Relaxed surfaces of TaReB (Pmma)

Miller indices refer to the conventional cell with roughly a = 11.0 Å, b = 3.1 Å, c = 6.4 Å. A slab's termination, or an adsorbate's site, needn't be the most stable one. Unless it was free, the lattice is the bulk crystal's, which may come from another functional.

A (311) slab (30 B, 30 Re and 30 Ta atoms), relaxed in r2SCAN:
90
Lattice="7.177 0 0 -3.0317 13.932 0 0 0 25.2242" pbc="T T F"
B 2.551 5.881 7.59
Re 3.903 7.624 7.71
B 5.534 0.963 7.807
Ta 0.099 2.61 7.938
B -1.093 7.109 7.854
B 1.04 10.373 7.877
Re 2.631 3.609 8.044
Ta 2.182 12.555 8.028
Re 0.426 5.35 8.068
Ta -1.225 9.577 8.058
Ta 1.126 7.954 8.345
Re -0.555 12.161 8.318
Re -2.641 13.845 8.266
Ta 3.197 0.93 8.439
B 4.891 2.589 8.388
Ta 4.862 5.154 8.386
B 4.437 11.56 8.35
Re 3.092 9.873 8.662
B 1.242 4.077 9.708
Re 2.64 5.846 9.795
B 0.982 13.178 9.913
Ta 5.774 0.934 10.131
B -0.326 8.653 10.077
Re 1.264 1.855 10.208
Re 6.235 3.636 10.203
Ta 4.53 7.807 10.169
Ta 0.838 10.741 10.216
Ta -0.117 6.241 10.548
Re -1.861 10.431 10.47
Re 3.147 12.174 10.458
Ta 3.571 3.366 10.568
B 4.793 5.501 10.74
Ta -1.29 13.123 10.694
B 3.437 0.912 10.796
Re 1.769 8.222 10.997
B 3.179 9.975 10.974
Re 1.249 4.12 11.94
B -0.152 2.365 11.957
B -0.395 11.43 12.151
B 5.435 6.842 12.255
Ta 1.321 13.146 12.311
Ta 3.133 6.104 12.43
Ta -0.535 8.981 12.416
Re 7.056 0.155 12.485
Re 4.858 1.914 12.502
Re 3.969 8.707 12.722
Re 1.771 10.466 12.739
Ta 2.185 1.64 12.809
Ta 5.694 4.517 12.794
Ta 4.474 11.406 12.913
B 3.392 3.779 12.969
B -0.987 13.123 13.074
Re 0.401 6.501 13.284
B 1.802 8.255 13.267
B 5.648 0.646 14.25
Re -0.119 2.399 14.227
B -1.787 9.709 14.428
B 4.034 5.12 14.484
Ta -0.092 11.43 14.53
Ta 1.767 4.38 14.676
Ta 5.256 7.255 14.657
Re 3.511 0.19 14.754
Re 2.648 12.379 14.766
Re 2.592 6.985 15.021
Re 0.386 8.766 15.017
Ta -2.22 13.812 15.008
B 1.976 1.967 15.148
Ta 4.297 2.813 15.055
Ta 3.053 9.686 15.093
B -2.364 11.375 15.312
Re -0.99 4.775 15.429
B 0.408 6.544 15.516
Re 5.735 0.748 16.562
Ta 3.965 5.467 16.839
B 3.936 8.032 16.836
Ta -1.547 9.691 16.785
Ta 0.524 2.667 16.88
Re -0.827 12.392 16.906
B 1.359 12.993 16.874
Re 1.259 10.708 16.958
Ta 2.875 1.044 17.166
Re 1.224 5.271 17.157
Re -0.981 7.012 17.18
Ta 3.613 11.998 17.196
B 0.61 0.248 17.348
Ta 1.551 8.011 17.287
B 2.743 3.512 17.371
B 3.293 9.657 17.417
Re 4.924 2.997 17.515
B -0.901 4.74 17.634

A (001) slab (12 B, 12 Re and 12 Ta atoms), relaxed in r2SCAN:
36
Lattice="3.1491 0 0 0 11.0468 0 0 0 28.452" pbc="T T F"
B 0 2.762 7.735
Re 1.575 1.363 8.345
Re 1.575 4.16 8.345
Ta 0 6.042 9.637
Ta 0 10.528 9.637
Re 1.575 8.285 9.682
Ta 0 2.762 10.114
B 1.575 0.963 10.641
B 1.575 4.561 10.641
B 1.575 6.5 11.356
B 1.575 10.071 11.356
Ta 0 8.285 11.888
Re 1.575 2.762 12.291
Ta 0 0.515 12.476
Ta 0 5.009 12.476
Re 1.575 6.873 13.71
Re 1.575 9.697 13.71
B 0 2.762 13.952
B 0 8.285 14.5
Re 1.575 1.349 14.742
Re 1.575 4.174 14.742
Ta 0 6.038 15.976
Ta 0 10.532 15.976
Re 1.575 8.285 16.161
Ta 0 2.762 16.564
B 1.575 0.976 17.096
B 1.575 4.547 17.096
B 1.575 6.486 17.811
B 1.575 10.084 17.811
Ta 0 8.285 18.338
Ta 0 0.518 18.815
Re 1.575 2.762 18.77
Ta 0 5.005 18.815
Re 1.575 6.887 20.107
Re 1.575 9.683 20.107
B 0 8.285 20.717

A (101) slab (12 B, 12 Re and 12 Ta atoms), relaxed in r2SCAN with the first 13 atoms held:
36
Lattice="3.1491 0 0 0 12.7916 0 0 0 25.0936" pbc="T T F"
Re 1.575 6.271 10.488
Re 1.575 0.232 11.099
B 1.575 2.589 11.6
Ta 0 4.419 11.786
B 0 7.098 11.904
Re 1.575 8.725 11.881
Ta 0 10.983 12.074
Ta 0 1.353 13.02
Re 1.575 6.277 13.31
B 1.575 12.301 13.398
Re 1.575 3.477 13.847
B 1.575 10.245 13.759
Ta 0 8.402 14.137
Ta 0 10.753 7.602
Re 1.575 2.858 7.857
B 1.575 9.037 7.944
Re 1.575 0.289 8.255
B 1.575 7.016 8.274
Ta 0 5.173 8.553
Ta 0 8.279 9.457
B 0 12.284 9.637
Re 1.575 10.624 9.704
Ta 0 2.145 9.814
B 1.575 3.971 9.94
Ta 0 11.551 15.023
Re 1.575 1.02 15.29
B 0 2.733 15.327
Ta 0 5.306 15.299
B 1.575 7.133 15.501
Re 1.575 9.459 16.188
Re 1.575 3.516 16.712
B 1.575 5.904 16.9
Ta 0 7.522 17.184
B 0 10.602 17.239
Re 1.575 12.039 17.399
Ta 0 1.486 17.49

A (100) slab (12 B, 12 Re and 12 Ta atoms), relaxed in r2SCAN:
36
Lattice="3.1491 0 0 0 12.8985 0 0 0 25.9468" pbc="T T F"
Re 1.575 7.691 7.574
Ta 0 5.487 7.687
B 0 9.233 7.817
Re 1.575 10.267 8.849
Re 1.575 3.708 8.865
B 1.575 6.128 9.287
B 1.575 12.551 9.464
Ta 0 1.438 9.662
Ta 0 7.874 9.748
Ta 0 4.957 10.703
Ta 0 11.464 10.768
B 1.575 0.378 11.173
B 1.575 6.78 11.178
Re 1.575 2.715 11.55
Re 1.575 9.246 11.529
Re 1.575 5.19 12.948
Ta 0 0.971 12.987
B 0 3.556 12.96
Ta 0 7.42 12.96
B 0 10.006 12.987
Re 1.575 11.639 12.999
Re 1.575 2.796 14.418
Re 1.575 9.164 14.397
B 1.575 0.331 14.768
B 1.575 6.827 14.774
Ta 0 5.014 15.179
Ta 0 11.406 15.244
Ta 0 1.424 16.199
Ta 0 7.887 16.285
B 1.575 6.102 16.483
B 1.575 12.577 16.66
Re 1.575 3.818 17.097
Re 1.575 10.158 17.082
B 0 2.784 18.13
Ta 0 11.936 18.259
Re 1.575 1.242 18.373

A (301) slab (24 B, 24 Re and 24 Ta atoms), relaxed in r2SCAN:
72
Lattice="3.1491 0 0 0 22.2793 0 0 0 27.1402" pbc="T T F"
Ta 0 18.356 7.627
Ta 0 0.486 7.713
Ta 0 7.552 7.798
Re 1.575 20.627 7.875
B 1.575 9.16 8.326
B 1.575 16.71 8.37
B 0 12.862 8.468
Re 1.575 2.539 8.593
Re 1.575 5.494 8.563
Re 1.575 11.442 8.896
Re 1.575 14.339 8.892
B 0 3.999 9.275
B 1.575 0.289 9.409
B 1.575 7.675 9.508
Re 1.575 18.54 9.772
Ta 0 9.46 10.01
Ta 0 16.253 10.069
Ta 0 20.891 10.125
Ta 0 1.659 10.626
Ta 0 6.237 10.672
Ta 0 13.08 10.797
Re 1.575 4.009 11.003
B 1.575 14.834 11.23
B 0 18.515 11.416
B 1.575 22.244 11.396
Re 1.575 11.009 11.73
Re 1.575 8.172 11.831
Re 1.575 17.101 12.181
Re 1.575 19.946 12.194
B 1.575 5.9 12.552
B 0 9.614 12.624
B 1.575 13.261 12.602
Re 1.575 1.854 12.91
Ta 0 15.064 13.098
Ta 0 4.218 13.262
Ta 0 21.88 13.278
Ta 0 7.23 13.878
Ta 0 11.848 13.862
Ta 0 18.663 14.042
Re 1.575 9.594 14.23
B 0 1.834 14.516
B 1.575 20.467 14.538
B 1.575 5.548 14.588
Re 1.575 13.781 14.946
Re 1.575 16.626 14.96
Re 1.575 3.276 15.31
Re 1.575 0.439 15.41
B 1.575 11.483 15.745
B 0 15.212 15.724
B 1.575 18.893 15.91
Re 1.575 7.439 16.137
Ta 0 20.647 16.343
Ta 0 5.211 16.469
Ta 0 9.789 16.514
Ta 0 12.836 17.015
Ta 0 1.988 17.13
Ta 0 17.474 17.071
Re 1.575 15.188 17.368
B 1.575 3.773 17.632
B 1.575 11.159 17.731
B 0 7.449 17.865
Re 1.575 0.006 18.244
Re 1.575 19.388 18.248
Re 1.575 8.909 18.547
Re 1.575 5.954 18.578
B 0 20.865 18.672
B 1.575 2.288 18.814
B 1.575 17.017 18.77
Ta 0 3.896 19.343
Re 1.575 13.1 19.265
Ta 0 10.962 19.427
Ta 0 15.372 19.513

A (201) slab (18 B, 18 Re and 18 Ta atoms), relaxed in r2SCAN:
54
Lattice="3.1491 0 0 0 16.9824 0 0 0 27.0603" pbc="T T F"
B 0 0.799 7.821
Ta 0 6.32 7.955
B 1.575 12.284 7.976
Re 1.575 16.316 8.139
B 1.575 4.575 8.406
Ta 0 13.916 8.438
Re 1.575 2.177 8.478
Re 1.575 8.452 8.612
Ta 0 10.718 8.753
Ta 0 3.835 9.992
Re 1.575 6.123 10.12
Ta 0 0.633 10.152
Re 1.575 12.493 10.206
B 1.575 10.148 10.482
Re 1.575 15.314 10.466
B 1.575 2.253 10.877
Ta 0 8.368 10.878
B 0 13.806 11.16
B 0 5.799 11.717
B 1.575 0.383 11.913
Ta 0 11.19 12.012
Re 1.575 4.263 12.218
B 1.575 9.423 12.438
Ta 0 2.082 12.746
Re 1.575 7.058 12.766
Re 1.575 13.48 12.767
Ta 0 15.74 12.852
Ta 0 8.752 14.209
Re 1.575 0.452 14.294
Ta 0 5.427 14.314
Re 1.575 11.012 14.293
B 1.575 15.069 14.622
Re 1.575 3.246 14.842
Ta 0 13.302 15.049
B 1.575 7.126 15.147
B 0 1.711 15.343
B 0 10.686 15.9
B 1.575 5.256 16.183
Ta 0 16.124 16.182
Re 1.575 9.177 16.595
B 1.575 14.343 16.578
Re 1.575 1.386 16.94
Ta 0 6.876 16.909
Re 1.575 11.998 16.854
Ta 0 3.674 17.069
Ta 0 13.774 18.307
Re 1.575 16.04 18.449
Re 1.575 5.332 18.582
Ta 0 10.575 18.622
B 1.575 2.934 18.654
Re 1.575 8.176 18.921
Ta 0 1.189 19.105
B 1.575 12.208 19.085
B 0 6.71 19.239

A (102) slab (24 B, 24 Re and 24 Ta atoms), relaxed in r2SCAN:
72
Lattice="3.1491 0 0 0 23.0156 0 0 0 27.1346" pbc="T T F"
B 1.575 18.988 7.682
Ta 0 20.633 7.695
Ta 0 11.531 7.873
B 0 3.521 8.116
Re 1.575 5.028 8.284
Re 1.575 9.424 8.451
B 1.575 13.071 8.544
Ta 0 17.686 8.881
Re 1.575 22.626 8.917
Re 1.575 2.246 9.01
Ta 0 7.214 9.015
Re 1.575 15.351 9.255
B 1.575 11.562 9.603
Re 1.575 19.86 9.741
B 0 21.48 10.012
Ta 0 13.304 10.237
Ta 0 4.2 10.376
B 1.575 6.072 10.383
B 1.575 8.127 10.539
Ta 0 9.995 10.567
B 0 15.842 10.746
Ta 0 0.949 10.884
Re 1.575 17.463 11.196
B 1.575 2.666 11.402
Re 1.575 21.864 11.641
Re 1.575 11.855 11.948
Ta 0 7.017 12.026
Re 1.575 14.753 12.046
Ta 0 19.625 12.079
Re 1.575 4.816 12.466
B 1.575 0.967 12.726
Re 1.575 9.148 12.703
B 0 10.72 13.082
Ta 0 2.706 13.32
Ta 0 16.595 13.319
B 1.575 18.44 13.464
B 1.575 20.602 13.67
Ta 0 13.319 13.815
Ta 0 22.446 13.816
B 0 5.306 14.052
Re 1.575 6.878 14.431
B 1.575 15.059 14.409
Re 1.575 11.21 14.668
Re 1.575 1.273 15.089
Ta 0 9.009 15.108
Ta 0 19.416 15.056
Re 1.575 4.171 15.187
Re 1.575 17.178 15.494
B 1.575 13.359 15.732
Re 1.575 21.578 15.938
Ta 0 15.077 16.25
B 0 0.184 16.389
Ta 0 6.03 16.568
B 1.575 7.899 16.596
B 1.575 9.954 16.751
Ta 0 11.825 16.759
Ta 0 2.722 16.897
B 0 17.561 17.123
Re 1.575 19.181 17.394
B 1.575 4.463 17.531
Re 1.575 0.675 17.879
Ta 0 8.812 18.12
Re 1.575 13.78 18.125
Re 1.575 16.415 18.218
Ta 0 21.355 18.253
B 1.575 2.954 18.591
Re 1.575 6.601 18.684
Re 1.575 10.997 18.851
B 0 12.504 19.019
Ta 0 4.495 19.262
Ta 0 18.408 19.44
B 1.575 20.053 19.453

A (211) slab (30 B, 30 Re and 30 Ta atoms), relaxed in r2SCAN with the first 32 atoms held:
90
Lattice="7.177 0 0 2.7635 12.4122 0 0 0 27.4204" pbc="T T F"
B 3.191 11.579 11.66
Ta 7.094 7.8 11.865
Re 6.235 5.186 12.024
Re 8.958 9.833 11.96
B 4.779 7.098 12.204
Ta 5.712 2.498 12.329
Re 1.251 3.437 12.331
Ta 3.546 4.986 12.415
B 4.048 0.746 12.487
B 3.397 2.634 13.097
Ta 6.662 10.806 13.169
Ta 1.733 0.882 13.255
Re 8.958 12.355 13.253
B 5.43 8.695 13.38
Re 8.428 5.96 13.623
Re 3.974 10.606 13.56
Ta 3.115 7.992 13.718
B 7.018 4.213 13.923
B 8.987 10.289 14.179
Ta 5.712 6.51 14.384
Re 4.853 3.896 14.542
Re 7.576 8.542 14.479
B 3.397 5.807 14.722
Ta 4.331 1.208 14.847
Re 7.046 2.146 14.849
Ta 2.165 3.696 14.933
B 5.43 11.868 15.005
B 2.015 1.343 15.615
Ta 5.281 9.516 15.687
Re 7.576 11.065 15.771
Ta 3.115 12.004 15.773
B 4.048 7.404 15.898
B 6.923 3.374 7.702
Ta 6.628 1.136 8.244
B 6.346 5.01 8.209
Ta 4.68 3.466 8.269
Re 1.834 2.566 8.365
B 8.245 11.39 8.467
Re 3.946 0.82 8.594
B 1.726 0.312 8.846
Re 3.91 8.655 8.818
Ta 5.982 10.661 8.79
B 2.572 6.893 9.003
B 6.1 8.25 9.198
Ta 8.353 9.094 9.36
Re 3.131 11.034 9.362
Re 7.604 6.427 9.502
Ta 4.924 6.2 9.747
Re 2.632 4.699 9.761
Ta 7.219 3.786 9.935
B 5.41 2.092 9.994
B 4.803 3.893 10.564
Re 0.405 1.192 10.709
Ta 8.034 12.158 10.712
Ta 3.134 2.177 10.767
B 6.866 10.065 10.924
Re 5.337 11.894 11.019
Re 2.635 7.263 11.148
Ta 4.536 9.26 11.2
B 1.229 5.517 11.412
Re 2.603 9.318 16.092
Re 7.043 4.68 16.169
Ta 1.746 6.713 16.256
B 5.643 2.952 16.486
B 7.61 9.005 16.71
Ta 4.293 5.247 16.912
Re 6.198 7.266 16.948
Re 3.502 2.614 17.073
B 1.956 4.424 17.171
Ta 5.673 12.328 17.318
Re 5.643 0.881 17.395
Ta 0.783 2.337 17.382
B 4.043 10.556 17.554
B 0.617 0.017 18.126
Ta 3.928 8.183 18.198
Ta 8.899 10.678 18.283
Re 6.216 9.836 18.381
Re 8.41 8.02 18.559
Re 5.7 3.475 18.744
Ta 7.652 5.409 18.73
B 2.727 6.327 19.023
B 6.256 7.633 19.1
B 4.291 1.886 19.316
Ta 2.841 3.871 19.304
Re 4.906 5.865 19.301
Re 2.088 1.272 19.497
B 7.747 3.108 19.621
Re 6.923 12.071 19.648
Ta 6.531 0.986 19.832
Ta 4.23 11.086 19.784
